Relaxed point defects in PbS (Cmcm)

Each is one defect in a periodic cell, named by the atoms that it adds and removes. Nearby atoms may have rearranged, and its site needn't be the most stable one. Unless it was free, the lattice is the bulk crystal's, which may come from another functional.

One S vacancy (Pb30S29), relaxed in HSE06+D3(BJ):
59
Lattice="0 -11.4697 0 -10.1953 5.7349 0 0 0 -12.6203" pbc="T T T"
Pb 0 -9.699 -11.569
S -4.098 -7.457 -11.569
Pb -1.963 -4.385 -11.569
Pb -6.09 -4.349 -11.569
S -6.097 -1.722 -11.569
S -2.02 -1.729 -11.569
Pb -8.232 1.35 -11.569
Pb -4.106 1.386 -11.569
S -8.175 4.006 -11.569
Pb 0 -1.281 -9.616
S -2.048 -9.86 -9.478
Pb -2.072 -7.255 -9.476
Pb -6.135 -7.196 -9.459
S -8.148 -4.125 -9.478
S -4.059 -4.094 -9.452
S 0 -4.01 -9.498
Pb -8.123 -1.52 -9.476
Pb -4.06 -1.461 -9.459
S -6.136 1.641 -9.452
S -4.026 -7.369 -7.397
S 0 -7.383 -7.399
Pb -6.066 -4.282 -7.359
Pb -1.992 -4.272 -7.383
S -6.169 -1.634 -7.397
Pb -8.203 1.463 -7.383
Pb -4.13 1.453 -7.359
Pb 0 -10.015 -7.338
S -2.05 -1.646 -7.35
S -8.146 4.089 -7.35
S -2.046 -9.791 -5.258
Pb -6.187 -7.156 -5.258
Pb -2.048 -7.16 -5.258
S -8.15 -4.056 -5.258
S -4.1 -4.055 -5.258
S 0 -4.026 -5.258
Pb -8.147 -1.425 -5.258
Pb -4.008 -1.421 -5.258
Pb 0 -1.401 -5.258
S -6.095 1.68 -5.258
Pb 0 -10.015 -3.179
Pb -6.066 -4.282 -3.158
S -2.05 -1.646 -3.167
Pb -4.13 1.453 -3.158
S -8.146 4.089 -3.167
S -4.026 -7.369 -3.12
S 0 -7.383 -3.118
Pb -1.992 -4.272 -3.134
S -6.169 -1.634 -3.12
Pb -8.203 1.463 -3.134
Pb -6.135 -7.196 -1.058
S -4.059 -4.094 -1.065
Pb -4.06 -1.461 -1.058
S -6.136 1.641 -1.065
S -2.048 -9.86 -1.039
Pb -2.072 -7.255 -1.041
S -8.148 -4.125 -1.039
S 0 -4.01 -1.019
Pb -8.123 -1.52 -1.041
Pb 0 -1.281 -0.901
